Relaxed point defects in Ta9VO25 (I-4)

Each is one defect in a periodic cell, named by the atoms that it adds and removes. Nearby atoms may have rearranged, and its site needn't be the most stable one. Unless it was free, the lattice is the bulk crystal's, which may come from another functional.

Rh in place of one V atom (O75RhTa27V2, charge -3, atomic moments summing to 1 μB), loosely relaxed in r2SCAN:
105
Lattice="0 0 -11.4833 7.8671 -7.8671 -5.7416 -7.8671 -7.8671 -5.7416" pbc="T T T"
O 0.795 -13.9 -19.15
Ta 1.598 -12.244 -19.167
O -0.179 -11.32 -19.167
O -2.706 -12.345 -19.107
Ta -1.883 -10.625 -19.14
O 1.775 -11.774 -17.256
O 4.448 -10.61 -17.276
O -2.275 -10.326 -17.188
Ta 2.743 -9.749 -17.233
Ta -4.397 -9.513 -17.19
O 0.835 -9.023 -17.214
O -6.048 -8.699 -17.208
O 3.416 -8.057 -17.208
O 0.816 -13.924 -15.322
O -2.754 -12.327 -15.27
Ta 1.72 -12.314 -15.323
O -0.153 -11.329 -15.292
Ta -1.84 -10.655 -15.282
O 2.5 -10.207 -15.325
O -3.9 -9.615 -15.28
O 3.874 -6.131 -15.283
O -2.423 -5.604 -15.278
O -1.17 -8.732 -15.036
O 1.104 -6.956 -15.034
V 0.001 -7.883 -14.104
O 4.493 -10.698 -13.46
O -4.484 -5.086 -13.476
O 1.811 -11.817 -13.4
O -2.424 -10.48 -13.386
Ta 2.816 -9.757 -13.387
Ta -4.41 -9.512 -13.373
O -6.046 -8.661 -13.39
O 3.546 -8.078 -13.4
Ta 7.86 -7.868 -13.388
O -3.493 -7.688 -13.356
O 6.059 -7.059 -13.436
Ta 4.402 -6.232 -13.374
Ta -2.812 -5.987 -13.359
O 2.439 -5.2 -13.398
O -1.795 -3.978 -13.393
O 0.939 -9.142 -13.307
O -0.87 -6.721 -13.07
O 1.764 -6.922 -11.645
O 0.817 -13.928 -11.464
Ta 1.614 -12.265 -11.498
O -0.167 -11.363 -11.516
Ta -1.879 -10.632 -11.474
O 2.624 -10.286 -11.517
O -4.001 -9.688 -11.465
O -1.538 -8.862 -11.455
O 7.862 -7.863 -11.476
O 4.081 -6.051 -11.458
O -2.625 -5.464 -11.496
Ta 1.855 -5.102 -11.465
O 0.145 -4.401 -11.507
Ta -1.638 -3.48 -11.482
O -0.82 -1.829 -11.484
Ta -0.009 -0.01 -11.473
O -2.844 -12.389 -11.419
Rh 0.014 -7.739 -11.429
O 2.887 -3.413 -11.43
O 0.949 -8.894 -10.007
O -0.902 -6.671 -9.871
O 1.738 -11.74 -9.591
O 4.428 -10.641 -9.567
Ta 2.568 -9.618 -9.61
Ta -2.588 -6.094 -9.563
O -4.442 -5.112 -9.595
O -1.761 -3.958 -9.574
O 0.022 -0.034 -9.559
O -2.388 -10.443 -9.523
Ta -4.397 -9.478 -9.549
O -6.06 -8.685 -9.538
O 3.537 -8.03 -9.533
O -3.484 -7.725 -9.531
O 6.081 -7.028 -9.491
Ta 4.414 -6.258 -9.544
O 2.35 -5.34 -9.535
O 2.393 -10.143 -7.683
O -1.138 -8.736 -7.659
O 0.167 -4.451 -7.667
O -3.89 -9.654 -7.624
O -7.835 -7.876 -7.638
O 1.163 -7.033 -7.636
O 3.873 -6.093 -7.622
O -2.45 -5.58 -7.642
Ta 1.876 -5.13 -7.649
Ta -1.603 -3.495 -7.649
O 2.703 -3.405 -7.623
O -0.79 -1.842 -7.627
V 0.001 -7.88 -6.704
O -0.85 -6.734 -5.759
O -3.437 -7.704 -5.725
O 6.034 -7.098 -5.721
Ta 4.384 -6.253 -5.704
Ta -2.762 -6.009 -5.719
O 2.274 -5.418 -5.705
O -4.454 -5.142 -5.703
O -1.783 -3.983 -5.736
Ta 1.842 -5.062 -3.794
O 0.163 -4.37 -3.798
Ta -1.726 -3.423 -3.818
O 2.751 -3.388 -3.834
O -0.84 -1.802 -3.822
Ta 0.004 -0.003 -3.813

Rh in place of one V atom (O75RhTa27V2, charge -1, atomic moments summing to 0.9 μB), loosely relaxed in r2SCAN:
105
Lattice="0 0 -11.4833 7.8671 -7.8671 -5.7416 -7.8671 -7.8671 -5.7416" pbc="T T T"
Ta 1.564 -12.236 -19.154
O -0.181 -11.308 -19.159
Ta -1.894 -10.62 -19.153
O 0.779 -13.892 -19.133
O -2.725 -12.341 -19.101
O 0.836 -9.018 -17.251
O 1.794 -11.769 -17.238
O 4.436 -10.607 -17.221
O -2.27 -10.314 -17.2
Ta 2.725 -9.746 -17.219
Ta -4.375 -9.456 -17.199
O -6.037 -8.669 -17.207
O 3.413 -8.055 -17.211
O 0.828 -13.922 -15.308
O -2.745 -12.344 -15.304
Ta 1.72 -12.319 -15.311
O -0.146 -11.348 -15.31
Ta -1.841 -10.686 -15.307
O 2.419 -10.144 -15.286
O -3.875 -9.609 -15.291
O 3.869 -6.14 -15.281
O -2.423 -5.589 -15.289
O -1.112 -8.741 -15.067
O 1.104 -6.998 -15.067
V -0.008 -7.863 -14.131
O 4.497 -10.644 -13.472
O -4.5 -5.081 -13.479
O 1.804 -11.774 -13.401
O -2.393 -10.493 -13.403
Ta 2.84 -9.772 -13.368
Ta -4.404 -9.496 -13.385
O -6.041 -8.655 -13.416
O 3.465 -8.054 -13.354
Ta 7.866 -7.866 -13.391
O -3.48 -7.679 -13.37
O 6.037 -7.087 -13.41
Ta 4.401 -6.239 -13.377
Ta -2.848 -5.962 -13.373
O 2.394 -5.252 -13.394
O -1.804 -3.96 -13.4
O -0.862 -6.755 -13.06
O 0.838 -8.962 -13.044
O 0.832 -13.924 -11.479
Ta 1.648 -12.278 -11.49
O -0.178 -11.387 -11.527
Ta -1.888 -10.723 -11.495
O 2.606 -10.28 -11.509
O -3.993 -9.681 -11.475
O -1.554 -8.883 -11.494
O -7.86 -7.868 -11.479
O 1.574 -6.877 -11.496
O 4.001 -6.055 -11.465
O -2.616 -5.452 -11.512
Ta 1.891 -5.033 -11.474
O 0.179 -4.365 -11.501
Ta -1.642 -3.46 -11.493
O 2.888 -3.369 -11.459
O -0.824 -1.815 -11.484
Ta 0.002 -0.001 -11.477
O -2.898 -12.372 -11.41
Rh -0.019 -7.836 -11.365
O 0.9 -8.938 -9.998
O -0.886 -6.766 -10.006
O 1.74 -11.751 -9.586
O 4.413 -10.613 -9.586
Ta 2.573 -9.63 -9.593
Ta -4.397 -9.478 -9.567
O -3.456 -7.713 -9.569
Ta 4.403 -6.269 -9.557
Ta -2.598 -6.087 -9.594
O -4.414 -5.127 -9.586
O -1.744 -3.982 -9.584
O 0 0 -9.563
O -2.375 -10.446 -9.546
O -6.045 -8.672 -9.539
O 3.491 -8.028 -9.534
O 6.064 -7.05 -9.536
O 2.375 -5.293 -9.537
O 2.403 -10.143 -7.676
O -1.144 -8.725 -7.677
O 1.148 -7.01 -7.672
O -2.408 -5.593 -7.68
Ta 1.892 -5.115 -7.654
O 0.179 -4.428 -7.669
Ta -1.568 -3.494 -7.669
O -0.78 -1.842 -7.65
O -3.875 -9.629 -7.64
O -7.861 -7.868 -7.644
O 3.882 -6.094 -7.628
O 2.724 -3.396 -7.615
V 0.001 -7.87 -6.734
O -0.836 -6.719 -5.772
O -1.793 -3.968 -5.757
O -3.415 -7.683 -5.735
O 6.039 -7.069 -5.724
Ta 4.374 -6.287 -5.706
Ta -2.722 -5.994 -5.735
O 2.265 -5.424 -5.707
O -4.432 -5.129 -5.748
Ta 1.837 -5.054 -3.809
O 0.147 -4.389 -3.815
Ta -1.728 -3.412 -3.83
O 2.744 -3.392 -3.82
O -0.824 -1.811 -3.827
Ta 0.003 -0.003 -3.818

Rh in place of one V atom (O75RhTa27V2, charge +1, atomic moments summing to 2.8 μB), loosely relaxed in r2SCAN:
105
Lattice="0 0 -11.4833 7.8671 -7.8671 -5.7416 -7.8671 -7.8671 -5.7416" pbc="T T T"
O -0.176 -11.336 -19.168
Ta -1.891 -10.706 -19.156
O 0.804 -13.909 -19.12
O -2.786 -12.344 -19.08
Ta 1.634 -12.275 -19.147
O 0.871 -8.979 -17.439
O 1.752 -11.726 -17.239
O 4.475 -10.604 -17.245
O -2.265 -10.277 -17.248
Ta 2.791 -9.733 -17.221
Ta -4.407 -9.484 -17.225
O -6.03 -8.653 -17.225
O 3.458 -8.022 -17.208
O 0.795 -13.898 -15.316
O -2.759 -12.299 -15.297
Ta 1.555 -12.233 -15.324
O -0.194 -11.291 -15.33
Ta -1.884 -10.593 -15.318
O 2.446 -10.138 -15.327
O -3.895 -9.652 -15.301
O -1.145 -8.713 -15.252
O -7.862 -7.863 -15.31
O 1.153 -7.015 -15.254
O 3.904 -6.075 -15.3
O -2.438 -5.59 -15.328
V 0.004 -7.864 -14.299
O 1.759 -11.744 -13.408
O 4.462 -10.616 -13.419
O -2.275 -10.292 -13.36
Ta 2.759 -9.749 -13.38
Ta -4.377 -9.429 -13.38
O -6.031 -8.661 -13.392
O 3.458 -8.042 -13.383
Ta -7.863 -7.864 -13.393
O -3.447 -7.686 -13.387
O 6.04 -7.064 -13.392
Ta 4.386 -6.298 -13.379
Ta -2.75 -5.978 -13.382
O 2.284 -5.438 -13.36
O -4.453 -5.113 -13.419
O -1.752 -3.984 -13.408
O 0.865 -9.004 -13.348
O -0.856 -6.724 -13.348
O 0.777 -13.894 -11.496
O -2.738 -12.32 -11.473
Ta 1.62 -12.269 -11.484
O -0.152 -11.287 -11.477
Ta -1.852 -10.625 -11.467
O 2.566 -10.228 -11.491
O -3.878 -9.618 -11.467
O -7.863 -7.864 -11.48
O 3.887 -6.111 -11.465
O -2.554 -5.502 -11.492
Ta 1.859 -5.107 -11.466
O 0.161 -4.438 -11.475
Ta -1.611 -3.458 -11.485
O 2.752 -3.412 -11.477
O -0.77 -1.832 -11.499
O -1.14 -8.682 -11.058
O 1.147 -7.043 -11.065
Rh 0.004 -7.863 -9.872
O 1.822 -11.837 -9.577
O 4.52 -10.737 -9.609
O -2.381 -10.439 -9.552
Ta 2.893 -9.781 -9.56
Ta -4.407 -9.494 -9.558
O 0.964 -9.386 -9.609
O -6.044 -8.681 -9.565
Ta -7.862 -7.863 -9.568
O 6.054 -7.045 -9.563
O -0.949 -6.336 -9.601
Ta 4.416 -6.232 -9.557
Ta -2.883 -5.945 -9.563
O 2.389 -5.29 -9.551
O -4.511 -4.99 -9.608
O -1.814 -3.892 -9.577
O 3.5 -8.052 -9.54
O -3.488 -7.675 -9.546
O -1.066 -8.692 -8.01
O 1.078 -7.038 -8.004
O 2.582 -10.227 -7.665
O -7.861 -7.862 -7.655
O -2.571 -5.5 -7.666
Ta 1.901 -5.021 -7.671
O 0.185 -4.393 -7.682
Ta -1.625 -3.454 -7.663
O -3.89 -9.643 -7.647
O 3.898 -6.084 -7.645
O 2.794 -3.382 -7.603
O -0.795 -1.819 -7.639
V 0.004 -7.865 -6.895
O -0.861 -6.749 -5.957
O 2.274 -5.449 -5.763
O -4.467 -5.126 -5.764
O -1.742 -4.001 -5.755
Ta -7.862 -7.864 -5.742
O -3.451 -7.706 -5.732
O 6.037 -7.079 -5.742
Ta 4.415 -6.247 -5.741
Ta -2.783 -5.996 -5.74
Ta 1.893 -5.134 -3.833
O 0.202 -4.438 -3.841
Ta -1.546 -3.494 -3.841
O 2.767 -3.428 -3.816
O -0.784 -1.83 -3.832

Rh in place of one V atom (O75RhTa27V2, charge +3, atomic moments summing to 0.9 μB), loosely relaxed in r2SCAN:
105
Lattice="0 0 -11.4833 7.8671 -7.8671 -5.7416 -7.8671 -7.8671 -5.7416" pbc="T T T"
O -0.171 -11.329 -19.17
Ta -1.89 -10.7 -19.159
O 0.818 -13.914 -19.135
O -2.792 -12.332 -19.1
Ta 1.625 -12.279 -19.135
O 0.874 -8.988 -17.424
O -2.277 -10.267 -17.26
O 1.743 -11.735 -17.225
O 4.487 -10.629 -17.231
Ta 2.779 -9.779 -17.209
Ta -4.378 -9.388 -17.242
O -6.01 -8.591 -17.239
O 3.438 -8.06 -17.194
O 0.731 -13.878 -15.302
O -2.77 -12.318 -15.316
Ta 1.473 -12.213 -15.303
O -0.226 -11.279 -15.336
Ta -1.926 -10.585 -15.328
O 2.444 -10.164 -15.311
O -3.905 -9.644 -15.317
O -1.147 -8.724 -15.251
O -7.861 -7.867 -15.311
O 1.152 -7.003 -15.253
O 3.916 -6.084 -15.315
O -2.434 -5.567 -15.313
V 0.004 -7.864 -14.307
O 1.723 -11.737 -13.389
O 4.448 -10.646 -13.396
O -2.294 -10.311 -13.371
Ta 2.764 -9.743 -13.379
Ta -4.388 -9.43 -13.39
O -6.04 -8.675 -13.383
O 3.471 -8.045 -13.397
Ta -7.863 -7.865 -13.393
O -3.461 -7.684 -13.399
O 6.051 -7.051 -13.384
Ta 4.397 -6.298 -13.388
Ta -2.756 -5.984 -13.381
O 2.302 -5.42 -13.369
O -4.439 -5.084 -13.396
O -1.716 -3.992 -13.392
O 0.872 -8.996 -13.348
O -0.864 -6.735 -13.346
O 0.715 -13.854 -11.479
O -2.721 -12.392 -11.507
Ta 1.597 -12.258 -11.477
Ta -1.937 -10.728 -11.483
O 2.538 -10.196 -11.464
O -3.855 -9.628 -11.479
O -7.861 -7.864 -11.479
O 3.865 -6.104 -11.477
O -2.519 -5.535 -11.465
Ta 1.941 -5.005 -11.481
Ta -1.592 -3.468 -11.481
O 2.743 -3.344 -11.511
O -0.715 -1.869 -11.488
O -0.155 -11.193 -11.41
O 0.167 -4.518 -11.407
O -1.128 -8.622 -11.104
O 1.113 -7.083 -11.117
Rh -0.003 -7.858 -9.944
O 1.828 -11.777 -9.564
O 4.588 -10.695 -9.585
O -2.363 -10.417 -9.573
Ta -4.4 -9.477 -9.566
O 0.931 -9.295 -9.588
O -6.014 -8.626 -9.569
O 3.443 -8.065 -9.575
Ta -7.863 -7.865 -9.568
O -3.428 -7.664 -9.586
O 6.024 -7.102 -9.568
Ta 4.411 -6.249 -9.565
Ta -2.956 -5.886 -9.557
O 2.372 -5.314 -9.571
O -4.577 -5.034 -9.583
O -1.823 -3.95 -9.566
Ta 2.967 -9.842 -9.549
O -0.902 -6.409 -9.541
O -1.061 -8.689 -8.004
O 1.085 -7.046 -7.988
O 2.571 -10.219 -7.663
O -3.876 -9.609 -7.661
O -7.859 -7.863 -7.653
O 3.887 -6.118 -7.658
O -2.565 -5.507 -7.664
Ta 1.901 -5.028 -7.673
O 0.18 -4.403 -7.683
Ta -1.616 -3.452 -7.652
O -0.808 -1.817 -7.651
O 2.799 -3.395 -7.624
V 0.006 -7.866 -6.877
O -0.868 -6.744 -5.948
O 6.017 -7.143 -5.757
Ta 4.386 -6.345 -5.758
O 2.289 -5.459 -5.773
Ta -7.862 -7.864 -5.74
O -3.43 -7.67 -5.721
Ta -2.775 -5.951 -5.729
O -4.484 -5.106 -5.746
O -1.735 -3.996 -5.743
Ta 1.937 -5.141 -3.843
O 0.237 -4.447 -3.85
Ta -1.464 -3.517 -3.823
O 2.782 -3.41 -3.833
O -0.722 -1.851 -3.821
